Relaxed structures from a DFT study of the aqueous cleavage of the Si-O bond of SiF3-OGe(OH)3 (a cluster model of SiGe's oxide) by HF with H3O⁺; 3 further explicit waters, its parts already together

They can include metastable forms and fragments. Learned potentials proposed many of the starting structures.

The reactants' complex (4 F, 1 Ge, 13 H, 8 O and 1 Si atoms, charge +1, singlet), relaxed in B3LYP-D4 in a continuum of water:
27
pbc="F F F"
O 0.134 -1.425 1.451
Ge -0.869 0.017 1.546
O -2.232 -0.455 2.554
O -0.023 1.501 2.012
O -1.406 0.457 -0.082
Si -2.369 0.682 -1.302
F -3.654 1.526 -0.895
F -1.666 1.499 -2.463
F -2.923 -0.663 -1.931
F 0.122 -0.988 -2.391
O 2.7 -0.825 0.822
O -0.301 -2.764 -0.873
O 1.066 2.664 -0.251
O 1.898 0.519 -1.28
H 1.093 -1.219 1.287
H -2.88 0.26 2.68
H 0.421 1.456 2.875
H -0.089 -1.795 -1.727
H 3.177 -0.274 1.465
H 1.505 1.412 -0.902
H 3.281 -1.584 0.646
H -1.218 -3.076 -0.937
H -0.207 -2.366 0.033
H 0.346 3.095 -0.739
H 0.672 2.38 0.606
H 1.173 -0.025 -1.711
H 2.248 -0.01 -0.492

The products' complex (4 F, 1 Ge, 13 H, 8 O and 1 Si atoms, charge +1, singlet), relaxed in B3LYP-D4 in a continuum of water:
27
pbc="F F F"
O -1.871 0.511 1.319
Ge -2.17 1.012 -0.375
O -3.886 1.195 -0.739
O -1.452 2.641 -0.515
O -1.391 -0.019 -1.562
Si 1.052 -2.977 -0.328
F 1.211 -4.562 0.19
F -0.246 -3.362 -1.229
F 2.51 -3.029 -1.048
F 0.894 -1.347 -0.871
O 0.571 -0.014 2.032
O 2.073 0.912 0.06
O 0.877 -2.417 1.237
O 1.021 2.95 -1.023
H -2.448 -0.215 1.615
H -4.348 0.343 -0.826
H -1.788 3.288 0.13
H 0.923 -3.091 1.934
H -0.385 0.229 1.784
H 1.174 0.488 1.405
H 0.689 -1 1.761
H 1.497 2.122 -0.62
H 3.037 0.941 0.179
H 0.012 2.847 -0.838
H 1.874 0.094 -0.446
H 1.156 2.942 -1.989
H -0.586 -0.479 -1.237

An intermediate (4 F, 1 Ge, 13 H, 8 O and 1 Si atoms, charge +1, singlet), relaxed in B3LYP-D4 in a continuum of water:
27
pbc="F F F"
O -3.846 0.232 0.093
Ge -2.151 -0.249 0.029
O -1.958 -1.791 0.879
O -1.553 -0.514 -1.64
O -1.027 0.769 0.917
Si -0.479 2.306 0.669
F -0.981 3.553 1.579
F -1.658 2.641 -0.489
F 0.69 2.607 -0.443
F 0.767 2.01 1.825
O 2.504 0.547 -1.091
O 2.17 -0.143 1.404
O 0.743 -2.238 0.882
O 0.88 -1.433 -1.601
H -4.031 1.051 -0.398
H -2.507 -2.511 0.524
H -1.758 0.21 -2.258
H 1.606 0.63 1.697
H 3.351 0.668 -1.551
H 2.043 1.409 -1.105
H -0.236 -2.203 1.028
H 1.574 -0.968 1.313
H 2.459 0.093 0.461
H 0.874 -1.87 -0.685
H 1.054 -3.102 1.198
H 1.523 -0.655 -1.522
H -0.054 -1.047 -1.718

An intermediate (4 F, 1 Ge, 13 H, 8 O and 1 Si atoms, charge +1, singlet), relaxed in B3LYP-D4 in a continuum of water:
27
pbc="F F F"
O -0.197 -0.485 1.739
Ge -1.255 0.576 0.72
O -2.921 0.612 1.291
O -0.633 2.237 0.744
O -0.912 -0.023 -0.901
Si -1.358 -1.648 -1.485
F -2.335 -1.822 -0.102
F -1.575 -3.263 -1.864
F -0.222 -1.468 -2.702
F -2.622 -1.112 -2.422
O 0.969 1.077 -2.089
O 1.977 2.1 0.077
O 0.134 -2.302 -0.348
O 2.32 0.072 1.565
H -0.543 -0.68 2.628
H -3.353 -0.247 1.138
H -0.937 2.757 1.508
H 0.117 -3.266 -0.217
H 1.513 0.389 -2.515
H 2.573 2.866 0.107
H 1.512 1.498 -1.344
H 1.085 2.394 0.398
H 2.727 0.293 2.424
H 1.344 -0.187 1.728
H 0.156 -1.893 0.547
H 2.292 0.93 0.982
H 0.144 0.593 -1.61

An intermediate (4 F, 1 Ge, 13 H, 8 O and 1 Si atoms, charge +1, singlet), relaxed in B3LYP-D4 in a continuum of water:
27
pbc="F F F"
O -0.745 -0.695 2.281
Ge -1.307 0.546 1.156
O -3.051 0.708 1.253
O -0.367 2.011 1.523
O -0.745 0.212 -0.535
Si -1.185 -1.321 -1.535
F -1.794 -1.891 -0.077
F -1.445 -2.748 -2.334
F -0.362 -0.622 -2.802
F -2.639 -0.643 -1.967
O 1.147 1.731 -1.566
O 2.122 1.467 0.833
O 0.491 -2.039 -0.97
O 1.776 -1.073 1.164
H -1.21 -1.541 2.153
H -3.411 1.361 0.627
H -0.606 2.432 2.367
H 0.987 -1.659 -0.185
H 0.92 2.637 -1.835
H 1.275 1.801 1.263
H 1.537 1.308 -2.349
H 1.936 1.603 -0.152
H 2.1 0.452 0.98
H 2.481 -1.633 1.527
H 1.139 -2.158 -1.684
H 1.031 -1.094 1.808
H -0.075 0.847 -0.945
